Relaxed crystal structures

Si3Te4 (R-3m), relaxed in r2SCAN+rVV10:
{"group": "R-3m", "cell": {"a": 3.948, "c": 39.658}, "sites": [["Si", "3a", 0, 0, 0], ["Si", "6c", 0, 0, 0.2454], ["Te", "6c", 0, 0, 0.1249], ["Te", "6c", 0, 0, 0.3744]]}

Pb3Te4 (R-3m), relaxed in r2SCAN+rVV10:
{"group": "R-3m", "cell": {"a": 4.448, "c": 41.74}, "sites": [["Pb", "3a", 0, 0, 0], ["Pb", "6c", 0, 0, 0.2382], ["Te", "6c", 0, 0, 0.136], ["Te", "6c", 0, 0, 0.3788]]}

Sr3Te4 (C2/m), relaxed in r2SCAN+rVV10:
{"group": "C2/m", "cell": {"a": 8.483, "b": 4.752, "c": 13.815, "beta": 106.93}, "sites": [["Sr", "2a", 0, 0, 0], ["Sr", "4i", 0.203, 0, 0.7144], ["Te", "4i", 0.1835, 0, 0.4188], ["Te", "4i", 0.3988, 0, 0.1425]]}

Sr3Te4 (C2/m), relaxed in r2SCAN+rVV10:
{"group": "C2/m", "cell": {"a": 8.043, "b": 5.121, "c": 13.069, "beta": 92.38}, "sites": [["Sr", "2a", 0, 0, 0], ["Sr", "4i", 0.2872, 0, 0.7137], ["Te", "4i", 0.0817, 0, 0.4099], ["Te", "4i", 0.3504, 0, 0.1433]]}

Pb3Te4 (C2/m), no spin, relaxed in r2SCAN+rVV10:
{"group": "C2/m", "cell": {"a": 7.92, "b": 4.738, "c": 13.389, "beta": 92.65}, "sites": [["Pb", "2a", 0, 0, 0], ["Pb", "4i", 0.2833, 0, 0.7204], ["Te", "4i", 0.0656, 0, 0.4056], ["Te", "4i", 0.351, 0, 0.1375]]}
